Relaxed structures: I4/mcm RbN3(112) on F-43m InP(100)

2 cells of RbN3(112) on 6 of InP(100), with [11-1] along [001]; the film is strained by +2.3% and −0.2% in the plane and −0.2% along its normal. The learned potential PET-MAD placed the film on the substrate, for up to three pairs of terminations. DFT then relaxed up to 6 Å on each side of the interface, with the rest of the substrate held and the rest of the film rigid, and the same atoms of each slab alone.

The interface (48 In, 84 N, 48 P and 28 Rb atoms), relaxed in r2SCAN+rVV10:
208
Lattice="4.162 4.162 0 -12.4861 12.4861 0 0 0 56" pbc="T T F"
In -0.001 0.005 7.258
In -4.163 4.167 7.258
In -8.325 8.329 7.258
P 0.001 2.387 7.465
P 0.001 5.946 7.463
P -4.161 6.549 7.465
P -4.161 10.108 7.463
P -8.323 10.711 7.465
P -8.323 14.27 7.463
In 2.082 2.08 9.018
In -2.08 6.242 9.018
In 2.078 6.243 9.019
In -6.242 10.404 9.018
In -2.084 10.405 9.019
In -6.247 14.567 9.019
P -2.088 4.161 10.506
P 2.088 4.16 10.507
P -6.25 8.323 10.506
P -2.074 8.322 10.507
P -10.412 12.485 10.506
P -6.236 12.485 10.507
In 0 0 11.97
In -4.162 4.162 11.97
In 0 4.162 11.97
In -8.324 8.324 11.97
In -4.162 8.324 11.97
In -8.324 12.486 11.97
P 0 2.081 13.441
P -4.162 6.243 13.441
P 0 6.243 13.441
P -8.324 10.405 13.441
P -4.162 10.405 13.441
P -8.324 14.567 13.441
In -2.081 2.081 14.913
In 2.081 2.081 14.913
In -6.243 6.243 14.913
In -2.081 6.243 14.913
In -10.405 10.405 14.913
In -6.243 10.405 14.913
P -2.081 4.162 16.384
P 2.081 4.162 16.384
P -6.243 8.324 16.384
P -2.081 8.324 16.384
P -10.405 12.486 16.384
P -6.243 12.486 16.384
In 0 0 17.856
In -4.162 4.162 17.856
In 0 4.162 17.856
In -8.324 8.324 17.856
In -4.162 8.324 17.856
In -8.324 12.486 17.856
P 0 2.081 19.327
P -4.162 6.243 19.327
P 0 6.243 19.327
P -8.324 10.405 19.327
P -4.162 10.405 19.327
P -8.324 14.567 19.327
In -2.081 2.081 20.799
In 2.081 2.081 20.799
In -6.243 6.243 20.799
In -2.081 6.243 20.799
In -10.405 10.405 20.799
In -6.243 10.405 20.799
P -2.081 4.162 22.27
P 2.081 4.162 22.27
P -6.243 8.324 22.27
P -2.081 8.324 22.27
P -10.405 12.486 22.27
P -6.243 12.486 22.27
In 0 0 23.742
In -4.162 4.162 23.742
In 0 4.162 23.742
In -8.324 8.324 23.742
In -4.162 8.324 23.742
In -8.324 12.486 23.742
P 0.005 2.093 25.186
P -0.008 6.238 25.202
P -4.183 6.259 25.216
P -8.282 10.399 25.235
P -4.164 10.396 25.244
P -8.345 14.559 25.189
In -6.254 14.524 26.631
In -2.069 2.086 26.651
In 2.07 2.121 26.675
In -2.093 6.312 26.679
In -2.084 10.394 26.744
In -6.214 10.338 26.782
P -2.373 4.176 28.131
P -10.778 12.475 28.096
P 2.355 4.196 28.253
P -1.741 8.338 28.28
P -6.055 12.502 28.266
P -6.457 8.258 28.357
In -0.029 4.246 28.671
In -8.442 12.468 28.665
In -4.074 8.178 28.989
N -3.313 6.369 30.685
N -8.911 12.266 31.027
N -0.021 4.289 31.133
Rb -3.01 3.269 31.215
N -4.441 9.064 31.228
Rb -8.866 9.312 31.238
Rb -12.081 12.51 31.228
Rb -6.037 6.228 31.317
N -2.519 6.849 31.41
N -5.317 9.854 31.394
N 0.839 3.524 31.451
N -6.173 10.619 31.569
N 1.679 2.771 31.726
N -8.279 13.038 31.66
N -1.726 7.339 32.124
N -7.653 13.812 32.275
N 2.699 5.565 33.276
N -3.544 11.688 33.431
N -0.833 2.025 34.053
N -3.135 4.266 34.127
N -3.979 5.085 34.128
Rb -0.255 5.565 34.082
N -4.826 5.906 34.127
N -10.937 12.2 34.146
N -7.065 8.204 34.151
Rb -3.459 8.7 34.21
N -9.283 10.523 34.171
N -10.109 11.361 34.159
Rb -6.461 11.868 34.213
Rb -9.581 15.032 34.31
N -0.202 2.642 34.832
N -6.424 8.876 34.872
N -2.025 6.785 36.218
N -8.268 13.027 36.218
N 1.145 5.486 36.846
N -5.098 11.73 36.846
Rb -5.181 6.967 36.932
Rb -11.425 13.21 36.932
Rb -2.006 3.942 37.03
N 1.611 4.419 36.974
N -1.517 7.534 36.978
Rb -8.249 10.185 37.03
N -4.632 10.662 36.974
N -7.76 13.777 36.978
N 2.074 3.35 37.104
N -4.169 9.593 37.104
N -1.009 8.284 37.737
N -7.252 14.527 37.737
N -0.605 1.961 39.039
N -6.848 8.204 39.039
N -3.679 6.906 39.668
N -9.922 13.149 39.668
N -0.097 2.711 39.799
N -3.213 5.839 39.796
Rb 0.4 6.306 39.753
N -6.34 8.954 39.799
N -9.456 12.082 39.796
Rb -5.843 12.549 39.753
N -2.749 4.77 39.925
Rb -2.667 9.523 39.851
N -8.992 11.013 39.925
Rb -8.91 15.767 39.851
N 0.411 3.461 40.558
N -5.832 9.704 40.558
N -1.266 7.543 41.861
N -7.51 13.786 41.861
N 1.903 6.245 42.489
N -4.34 12.488 42.489
N 2.369 5.177 42.617
Rb -4.423 7.725 42.574
N -0.758 8.293 42.62
N -3.874 11.42 42.617
Rb -10.666 13.968 42.574
N -7.002 14.536 42.62
N 2.833 4.109 42.746
Rb -1.247 4.7 42.672
N -3.41 10.352 42.746
Rb -7.49 10.943 42.672
N -4.412 4.88 43.379
N -10.655 11.123 43.379
N -0.019 2.783 44.783
N -6.262 9.026 44.783
Rb 1.133 7.116 45.434
Rb -5.11 13.359 45.434
N 0.61 3.421 45.541
N -1.673 5.756 45.47
N -2.512 6.582 45.471
N -3.352 7.403 45.462
N -5.633 9.664 45.541
Rb -2.022 10.203 45.493
N -7.916 11.999 45.47
N -8.755 12.825 45.471
N -9.595 13.646 45.462
Rb -8.266 16.446 45.493
N 1.238 4.067 46.3
N -5.006 10.31 46.3
N -0.799 8.289 47.613
N -7.042 14.532 47.613
N -4.208 4.868 48.143
N -10.451 11.111 48.143
N -1.1 1.753 48.239
N -1.924 2.592 48.194
N -7.343 7.996 48.239
N -8.167 8.835 48.194
N -0.278 0.911 48.287
Rb -0.614 5.398 48.291
N -6.521 7.154 48.287
Rb -3.694 8.452 48.312
Rb -6.857 11.641 48.291
Rb -9.937 14.695 48.312
N -3.463 5.603 48.659
N -9.706 11.846 48.659

The strained slab of I4/mcm RbN3(112) alone (84 N and 28 Rb atoms), relaxed in r2SCAN+rVV10:
112
Lattice="4.162 4.162 0 -12.4861 12.4861 0 0 0 30.72" pbc="T T F"
N -3.009 6.034 6.503
N -9.252 12.277 6.503
Rb -2.759 3.192 6.874
N 0.868 3.646 6.931
N 0.048 4.492 6.879
Rb -5.857 6.253 6.895
Rb -9.002 9.435 6.874
N -5.375 9.889 6.931
N -6.194 10.735 6.879
Rb -12.1 12.496 6.895
N 1.688 2.8 6.977
N -2.266 6.769 7.028
N -4.555 9.043 6.978
N -8.509 13.012 7.028
N -1.516 7.511 7.564
N -7.759 13.755 7.564
N 2.713 5.496 8.878
N -3.53 11.74 8.878
N -0.824 1.989 9.634
N -7.067 8.233 9.634
N -3.104 4.253 9.701
N -3.952 5.068 9.701
Rb -0.277 5.607 9.657
N -4.8 5.887 9.704
Rb -3.434 8.692 9.723
N -9.347 10.496 9.701
N -10.195 11.312 9.701
Rb -6.52 11.85 9.657
N -11.042 12.13 9.703
Rb -9.677 14.935 9.722
N -0.198 2.638 10.388
N -6.441 8.881 10.389
N -2.051 6.773 11.765
N -8.294 13.016 11.765
N 1.118 5.475 12.393
N -5.125 11.718 12.393
N 1.585 4.408 12.521
Rb -5.208 6.955 12.479
N -1.543 7.523 12.524
N -4.659 10.651 12.521
Rb -11.451 13.198 12.479
N -7.786 13.766 12.524
Rb -2.032 3.93 12.577
Rb -8.275 10.173 12.577
N 2.048 3.339 12.651
N -4.195 9.582 12.651
N -1.035 8.273 13.284
N -7.278 14.516 13.284
N -0.632 1.95 14.586
N -6.875 8.193 14.586
N -3.705 6.895 15.215
N -9.948 13.138 15.215
N -0.124 2.7 15.346
N -3.239 5.827 15.342
Rb 0.374 6.294 15.3
N -6.367 8.943 15.346
N -9.482 12.07 15.342
Rb -5.869 12.537 15.3
Rb -2.693 9.512 15.398
Rb -8.936 15.755 15.398
N -2.775 4.759 15.472
N -9.018 11.002 15.472
N 0.385 3.449 16.105
N -5.858 9.692 16.105
N -1.293 7.531 17.407
N -7.536 13.774 17.407
N 1.877 6.233 18.036
N -4.366 12.476 18.036
Rb -4.449 7.714 18.121
Rb -10.693 13.957 18.121
Rb -1.274 4.689 18.219
N 2.343 5.166 18.164
N -0.785 8.281 18.167
Rb -7.517 10.932 18.219
N -3.9 11.409 18.164
N -7.028 14.524 18.167
N 2.806 4.097 18.293
N -3.437 10.34 18.293
N -4.439 4.869 18.926
N -10.682 11.112 18.926
N -0.045 2.771 20.33
N -6.288 9.014 20.33
N -1.7 5.745 21.017
N -2.539 6.571 21.018
Rb 1.107 7.104 20.98
N -3.379 7.392 21.009
Rb -2.049 10.191 21.04
N -7.943 11.988 21.017
N -8.782 12.814 21.018
Rb -5.136 13.347 20.98
N -9.622 13.635 21.009
Rb -8.292 16.434 21.04
N 0.584 3.409 21.088
N -5.659 9.652 21.088
N 1.211 4.056 21.847
N -5.032 10.299 21.847
N -0.825 8.278 23.16
N -7.068 14.521 23.16
N -1.951 2.58 23.741
N -4.234 4.856 23.69
N -8.194 8.823 23.741
N -10.477 11.099 23.69
N -0.305 0.9 23.834
N -1.126 1.742 23.785
Rb -0.641 5.386 23.838
N -6.548 7.143 23.834
N -7.369 7.985 23.785
Rb -6.883 11.63 23.838
Rb -3.72 8.44 23.859
Rb -9.963 14.683 23.859
N -3.49 5.591 24.206
N -9.733 11.835 24.206

The interface (48 In, 84 N, 48 P and 28 Rb atoms), relaxed in r2SCAN+rVV10:
208
Lattice="4.162 4.162 0 -12.4861 12.4861 0 0 0 57.6" pbc="T T F"
P 0.004 6.188 6.794
P -4.158 10.35 6.794
P -8.32 14.512 6.794
In -1.606 6.25 8.617
In 1.602 6.253 8.627
In -5.768 10.412 8.617
In -2.56 10.415 8.627
In -9.93 14.574 8.617
In -6.722 14.577 8.627
P -2.086 4.17 10.028
P 2.081 4.167 10.025
P -6.248 8.332 10.028
P -2.081 8.329 10.025
P -10.41 12.494 10.028
P -6.243 12.491 10.025
In -0.003 0.025 11.524
In -0.002 4.137 11.519
In -4.165 4.187 11.524
In -8.328 8.349 11.524
In -4.164 8.3 11.519
In -8.326 12.461 11.519
P 0 2.081 12.988
P -4.162 6.243 12.988
P 0 6.243 12.988
P -8.324 10.405 12.988
P -4.162 10.405 12.988
P -8.324 14.567 12.988
In -2.081 2.081 14.459
In 2.081 2.081 14.459
In -6.243 6.243 14.459
In -2.081 6.243 14.459
In -10.405 10.405 14.459
In -6.243 10.405 14.459
P -2.081 4.162 15.931
P 2.081 4.162 15.931
P -6.243 8.324 15.931
P -2.081 8.324 15.931
P -10.405 12.486 15.931
P -6.243 12.486 15.931
In 0 0 17.402
In -4.162 4.162 17.402
In 0 4.162 17.402
In -8.324 8.324 17.402
In -4.162 8.324 17.402
In -8.324 12.486 17.402
P 0 2.081 18.874
P -4.162 6.243 18.874
P 0 6.243 18.874
P -8.324 10.405 18.874
P -4.162 10.405 18.874
P -8.324 14.567 18.874
In -2.081 2.081 20.345
In 2.081 2.081 20.345
In -6.243 6.243 20.345
In -2.081 6.243 20.345
In -10.405 10.405 20.345
In -6.243 10.405 20.345
P -2.081 4.162 21.817
P 2.081 4.162 21.817
P -6.243 8.324 21.817
P -2.081 8.324 21.817
P -10.405 12.486 21.817
P -6.243 12.486 21.817
In 0 0 23.288
In -4.162 4.162 23.288
In 0 4.162 23.288
In -8.324 8.324 23.288
In -4.162 8.324 23.288
In -8.324 12.486 23.288
P 0 2.081 24.76
P -4.162 6.243 24.76
P 0 6.243 24.76
P -8.324 10.405 24.76
P -4.162 10.405 24.76
P -8.324 14.567 24.76
In -6.269 6.296 26.224
In -10.402 10.456 26.217
In -6.214 10.54 26.235
In -10.422 14.504 26.213
In -2.044 6.195 26.267
In 2.055 6.163 26.256
P 2.016 4.056 27.716
P -6.303 8.441 27.713
P -2.086 8.368 27.706
P -10.408 12.469 27.717
P -2.028 4.073 27.774
P -6.338 12.586 27.822
In -8.402 9.248 28.946
In 0.046 3.19 29.101
In -4.13 4.673 29.075
In -4.213 7.923 29.069
In -8.359 16.261 29.203
In -8.509 13.29 29.314
P -7.649 11.111 30.572
P -0.001 1.504 30.839
P -3.907 6.326 30.871
N -8.672 10.915 32.103
N -8.202 11.505 33.054
Rb -4.43 12.072 33.239
Rb -7.722 15.677 33.191
N -2.772 4.615 33.399
Rb 1.741 5.972 33.367
N -6.016 9.453 33.415
Rb -1.472 8.973 33.45
N -5.248 8.576 33.632
N -10.222 13.975 33.624
N 1.398 2.293 33.669
N 0.533 3.084 33.698
N -1.983 5.385 33.784
N -4.491 7.709 33.845
N -7.777 12.061 33.959
N -1.189 6.165 34.187
N -3.271 10.419 35.433
N 3.087 4.191 35.477
N -9.077 9.134 36
N -9.893 9.985 36.035
N -10.709 10.835 36.067
N -0.46 0.677 36.242
Rb 0.031 4.304 36.244
N -6.817 6.895 36.209
Rb -6.184 10.441 36.238
N -2.812 2.9 36.339
N -3.677 3.696 36.337
Rb -3.11 7.274 36.323
N -0.38 8.659 36.334
Rb -9.359 13.704 36.347
N 0.159 1.318 37.012
N -6.201 7.527 36.986
N -1.743 5.423 38.316
N -7.986 11.666 38.316
N 1.427 4.124 38.944
N -4.816 10.368 38.944
Rb -4.899 5.605 39.029
Rb -11.143 11.848 39.029
Rb -1.724 2.58 39.127
N 1.893 3.057 39.072
N -1.235 6.173 39.075
Rb -7.967 8.823 39.127
N -4.35 9.3 39.072
N -7.478 12.416 39.075
N -3.887 8.232 39.201
N -10.13 14.475 39.201
N -0.727 6.922 39.834
N -6.97 13.165 39.834
N -0.323 0.599 41.137
N -6.566 6.842 41.137
N -3.397 5.544 41.765
N -9.64 11.787 41.765
N 0.185 1.349 41.896
N -2.93 4.477 41.893
Rb 0.682 4.944 41.85
N -6.058 7.592 41.896
Rb -2.385 8.162 41.948
N -9.174 10.72 41.893
Rb -5.561 11.187 41.85
Rb -8.628 14.405 41.948
N -2.467 3.408 42.022
N -8.71 9.651 42.022
N 0.693 2.099 42.655
N -5.55 8.342 42.655
N -0.984 6.181 43.958
N -7.227 12.424 43.958
N 2.185 4.883 44.586
N -4.058 11.126 44.586
N 2.651 3.815 44.714
Rb -4.141 6.363 44.671
N -0.476 6.931 44.717
N -3.592 10.058 44.714
Rb -10.384 12.606 44.671
N -6.72 13.174 44.717
Rb -0.965 3.338 44.769
N -3.128 8.99 44.843
Rb -7.208 9.581 44.769
N -9.371 15.233 44.843
N 0.032 7.68 45.477
N -6.211 13.924 45.477
N 0.263 1.421 46.88
N -5.98 7.664 46.88
Rb 1.415 5.754 47.531
Rb -4.828 11.997 47.531
N 0.893 2.059 47.638
N -1.391 4.394 47.568
N -2.23 5.22 47.568
N -3.07 6.041 47.559
N -5.351 8.302 47.638
Rb -1.741 8.841 47.59
N -7.634 10.637 47.568
N -8.473 11.463 47.568
N -9.313 12.285 47.559
Rb -7.984 15.084 47.59
N 1.52 2.705 48.397
N -4.724 8.948 48.397
N -0.517 6.927 49.71
N -6.76 13.17 49.71
N 0.236 7.668 50.24
N -6.007 13.911 50.24
N 3.344 4.553 50.336
N 2.52 5.392 50.292
N -2.899 10.796 50.336
N -3.723 11.635 50.292
Rb -0.332 4.036 50.389
Rb -3.412 7.09 50.41
N -2.077 9.954 50.385
Rb -6.575 10.279 50.389
Rb -9.655 13.333 50.41
N -8.32 16.197 50.385
N -3.181 4.241 50.756
N -9.424 10.484 50.756
